Relaxed surfaces of Zr4CoCu (I422)

Miller indices refer to the conventional cell with roughly a = 6.5 Å, c = 5.4 Å. A slab's termination, or an adsorbate's site, needn't be the most stable one. Unless it was free, the lattice is the bulk crystal's, which may come from another functional.

A (211) slab (8 Co, 8 Cu and 32 Zr atoms), relaxed in RPBE with the first 24 atoms held:
48
Lattice="9.2097 0 0 -4.5708 9.6873 0 0 0 24.0077" pbc="T T F"
Co 2.285 4.103 10.074
Co 0 8.947 10.074
Zr 9.176 0.033 10.296
Zr 6.89 4.877 10.296
Zr 3.021 1.49 10.741
Zr 6.121 1.503 10.693
Zr 0.736 6.333 10.741
Zr 3.835 6.347 10.693
Zr -0.034 2.96 11.138
Zr -2.319 7.803 11.138
Cu 4.571 3.733 11.36
Cu 2.285 8.577 11.36
Co 6.856 3.363 12.647
Co 4.571 8.207 12.647
Zr 2.251 4.137 12.87
Zr -0.034 8.98 12.87
Zr 7.592 0.749 13.315
Zr 1.482 0.763 13.266
Zr -0.804 5.607 13.266
Zr 5.307 5.593 13.315
Zr 4.537 2.219 13.712
Zr 2.251 7.063 13.712
Cu -0.068 2.993 13.934
Cu -2.353 7.837 13.934
Co -0.034 0.084 7.789
Co -2.32 4.928 7.789
Zr 4.651 0.797 8.024
Zr 2.365 5.641 8.024
Zr 7.648 2.127 8.2
Zr 5.363 6.971 8.2
Zr 1.581 2.286 8.252
Zr -0.705 7.13 8.252
Zr 4.606 3.703 8.629
Zr 2.32 8.547 8.629
Cu -0.006 4.442 8.695
Cu -2.291 9.286 8.695
Zr 6.841 3.436 15.247
Zr 4.556 8.28 15.247
Co 2.086 2.667 15.352
Co -0.2 7.51 15.352
Zr 3.762 4.789 15.675
Zr 1.476 9.632 15.675
Zr 2.973 0.011 15.793
Zr 0.688 4.855 15.793
Zr 0.122 1.442 16.144
Zr -2.164 6.286 16.144
Cu 4.454 2.248 16.501
Cu 2.169 7.092 16.501

A (211) slab (8 Co, 8 Cu and 32 Zr atoms), relaxed in RPBE with the first 24 atoms held:
48
Lattice="9.2097 0 0 -4.5708 9.6873 0 0 0 24.0077" pbc="T T F"
Co -0.034 0.084 6.539
Co -2.32 4.928 6.539
Zr 4.651 0.797 6.774
Zr 2.365 5.641 6.774
Zr 7.648 2.127 6.95
Zr 1.581 2.286 7.002
Zr 5.363 6.971 6.95
Zr -0.705 7.13 7.002
Zr 4.606 3.703 7.379
Cu -0.006 4.442 7.445
Zr 2.32 8.547 7.379
Cu -2.291 9.286 7.445
Co 2.285 4.103 8.824
Co 0 8.947 8.824
Zr 9.176 0.033 9.046
Zr 6.89 4.877 9.046
Zr 6.121 1.503 9.443
Zr 3.835 6.347 9.443
Zr 3.021 1.49 9.491
Zr 0.736 6.333 9.491
Zr -0.034 2.96 9.888
Zr -2.319 7.803 9.888
Cu 4.571 3.733 10.11
Cu 2.285 8.577 10.11
Co 6.853 3.332 11.41
Co 4.568 8.176 11.41
Zr 2.222 4.168 11.629
Zr -0.063 9.012 11.629
Zr 1.464 0.773 12.037
Zr -0.821 5.617 12.037
Zr 7.554 0.729 12.138
Zr 5.269 5.573 12.138
Zr 4.443 2.206 12.54
Zr 2.157 7.049 12.54
Cu -0.082 2.992 12.678
Cu -2.367 7.836 12.678
Zr 6.81 3.42 14.005
Zr 4.525 8.264 14.005
Co 2.046 2.659 14.126
Co -0.239 7.502 14.126
Zr 3.714 4.789 14.476
Zr 1.429 9.633 14.476
Zr 0.646 4.835 14.572
Zr -1.64 9.679 14.572
Zr 0.077 1.425 14.905
Zr -2.208 6.269 14.905
Cu 4.41 2.24 15.3
Cu 2.125 7.084 15.3

A (211) slab (8 Co, 8 Cu and 32 Zr atoms), relaxed in RPBE with the first 24 atoms held:
48
Lattice="9.2097 0 0 -4.5708 9.6873 0 0 0 24.0077" pbc="T T F"
Cu 4.454 2.248 6.257
Cu 2.169 7.092 6.257
Zr 0.122 1.442 6.614
Zr -2.164 6.286 6.614
Zr 2.973 0.011 6.965
Zr 0.688 4.855 6.965
Zr 3.762 4.789 7.083
Zr 1.476 9.632 7.083
Co 2.086 2.667 7.406
Co -0.2 7.51 7.406
Zr 6.841 3.436 7.51
Zr 4.556 8.28 7.51
Cu -0.068 2.993 8.824
Cu -2.353 7.837 8.824
Zr 4.537 2.219 9.046
Zr 2.251 7.063 9.046
Zr 7.592 0.749 9.443
Zr 5.307 5.593 9.443
Zr 1.482 0.763 9.491
Zr -0.804 5.607 9.491
Zr 2.251 4.137 9.888
Zr -0.034 8.98 9.888
Co 6.856 3.363 10.11
Co 4.571 8.207 10.11
Cu 4.581 3.756 11.416
Cu 2.296 8.6 11.416
Zr -0.031 2.976 11.656
Zr -2.316 7.82 11.656
Zr 3.057 1.464 12.019
Zr 0.772 6.307 12.019
Zr 6.175 1.569 12.109
Zr 3.889 6.412 12.109
Zr 0.007 0.079 12.546
Zr -2.278 4.922 12.546
Co 2.28 4.07 12.779
Co -0.005 8.913 12.779
Zr 4.642 3.724 14.146
Cu 0.025 4.453 14.115
Zr 2.356 8.568 14.146
Cu -2.261 9.296 14.115
Zr 7.684 2.15 14.61
Zr 1.619 2.29 14.554
Zr 5.398 6.994 14.61
Zr -0.666 7.134 14.554
Zr 4.684 0.811 14.749
Zr 2.398 5.655 14.749
Co -0.003 0.096 15.036
Co -2.289 4.94 15.036

A (211) slab with H added as an adsorbate (8 Co, 8 Cu, 1 H and 32 Zr atoms), relaxed in RPBE with the first 24 atoms held:
49
Lattice="9.2097 0 0 -4.5708 9.6873 0 0 0 24.0077" pbc="T T F"
Cu 4.454 2.248 6.257
Cu 2.169 7.092 6.257
Zr 0.122 1.442 6.614
Zr -2.164 6.286 6.614
Zr 2.973 0.011 6.965
Zr 0.688 4.855 6.965
Zr 3.762 4.789 7.083
Zr 1.476 9.632 7.083
Co 2.086 2.667 7.406
Co -0.2 7.51 7.406
Zr 6.841 3.436 7.51
Zr 4.556 8.28 7.51
Cu -0.068 2.993 8.824
Cu -2.353 7.837 8.824
Zr 4.537 2.219 9.046
Zr 2.251 7.063 9.046
Zr 7.592 0.749 9.443
Zr 5.307 5.593 9.443
Zr 1.482 0.763 9.491
Zr -0.804 5.607 9.491
Zr 2.251 4.137 9.888
Zr -0.034 8.98 9.888
Co 6.856 3.363 10.11
Co 4.571 8.207 10.11
Cu 4.578 3.761 11.403
Cu 2.289 8.6 11.438
Zr -0.041 2.986 11.65
Zr -2.317 7.838 11.652
Zr 3.053 1.456 12.011
Zr 0.773 6.315 12.022
Zr 6.165 1.559 12.101
Zr 3.879 6.419 12.106
Zr -0.01 0.078 12.544
Zr -2.295 4.942 12.537
Co 2.272 4.071 12.75
Co 0.005 8.883 12.811
Zr 4.62 3.731 14.113
Cu 0.018 4.467 14.104
Cu -2.274 9.282 14.123
Zr 2.398 8.538 14.22
Zr 1.588 2.279 14.535
Zr 7.661 2.187 14.588
Zr -0.682 7.134 14.569
Zr 4.666 0.798 14.733
Zr 5.299 6.997 14.654
Zr 2.4 5.631 14.797
Co -2.304 4.962 15.017
Co 0.033 0.202 15.055
H 3.419 7.275 15.642

A (211) slab with H added as an adsorbate (8 Co, 8 Cu, 1 H and 32 Zr atoms), relaxed in RPBE with the first 24 atoms held:
49
Lattice="9.2097 0 0 -4.5708 9.6873 0 0 0 24.0077" pbc="T T F"
Co -0.034 0.084 6.539
Co -2.32 4.928 6.539
Zr 4.651 0.797 6.774
Zr 2.365 5.641 6.774
Zr 7.648 2.127 6.95
Zr 1.581 2.286 7.002
Zr 5.363 6.971 6.95
Zr -0.705 7.13 7.002
Zr 4.606 3.703 7.379
Cu -0.006 4.442 7.445
Zr 2.32 8.547 7.379
Cu -2.291 9.286 7.445
Co 2.285 4.103 8.824
Co 0 8.947 8.824
Zr 9.176 0.033 9.046
Zr 6.89 4.877 9.046
Zr 6.121 1.503 9.443
Zr 3.835 6.347 9.443
Zr 3.021 1.49 9.491
Zr 0.736 6.333 9.491
Zr -0.034 2.96 9.888
Zr -2.319 7.803 9.888
Cu 4.571 3.733 10.11
Cu 2.285 8.577 10.11
Co 6.869 3.326 11.407
Co 4.569 8.178 11.401
Zr 2.236 4.151 11.649
Zr -0.05 9.002 11.626
Zr 1.477 0.779 12.038
Zr 7.564 0.741 12.134
Zr -0.821 5.604 12.057
Zr 5.29 5.551 12.118
Zr 4.484 2.205 12.546
Zr 2.177 7.027 12.527
Cu -0.09 2.996 12.698
Cu -2.356 7.827 12.663
Zr 4.542 8.25 13.99
Co 2.068 2.668 14.105
Zr 6.796 3.413 14.109
Co -0.197 7.461 14.108
Zr 3.845 4.782 14.541
Zr 1.448 9.588 14.471
Zr 0.667 4.839 14.579
Zr -1.621 9.635 14.552
Zr 0.097 1.435 14.904
Zr -2.323 6.289 14.917
Cu 4.374 2.153 15.296
Cu 2.189 7.045 15.296
H 5.752 4.567 15.549

A (211) slab with H added as an adsorbate (8 Co, 8 Cu, 1 H and 32 Zr atoms), relaxed in RPBE with the first 24 atoms held:
49
Lattice="9.2097 0 0 -4.5708 9.6873 0 0 0 24.0077" pbc="T T F"
Cu 4.454 2.248 6.257
Cu 2.169 7.092 6.257
Zr 0.122 1.442 6.614
Zr -2.164 6.286 6.614
Zr 2.973 0.011 6.965
Zr 0.688 4.855 6.965
Zr 3.762 4.789 7.083
Zr 1.476 9.632 7.083
Co 2.086 2.667 7.406
Co -0.2 7.51 7.406
Zr 6.841 3.436 7.51
Zr 4.556 8.28 7.51
Cu -0.068 2.993 8.824
Cu -2.353 7.837 8.824
Zr 4.537 2.219 9.046
Zr 2.251 7.063 9.046
Zr 7.592 0.749 9.443
Zr 5.307 5.593 9.443
Zr 1.482 0.763 9.491
Zr -0.804 5.607 9.491
Zr 2.251 4.137 9.888
Zr -0.034 8.98 9.888
Co 6.856 3.363 10.11
Co 4.571 8.207 10.11
Cu 4.587 3.767 11.415
Cu 2.291 8.61 11.425
Zr -2.313 7.835 11.647
Zr -0.026 2.987 11.666
Zr 3.061 1.478 12.014
Zr 0.766 6.331 12.015
Zr 6.186 1.576 12.119
Zr 3.894 6.435 12.107
Zr 0.02 0.088 12.527
Zr -2.269 4.94 12.542
Co 2.289 4.105 12.781
Co -0.017 8.946 12.799
Zr 4.652 3.752 14.139
Cu 0.028 4.474 14.115
Cu -2.276 9.317 14.119
Zr 2.361 8.637 14.178
Zr 1.633 2.307 14.539
Zr 7.692 2.166 14.625
Zr 5.415 6.997 14.606
Zr -0.663 7.158 14.556
Zr 2.391 5.695 14.741
Zr 4.672 0.843 14.763
Co -2.277 4.946 15.042
Co 0.038 0.081 15.072
H 7.718 0.292 15.738
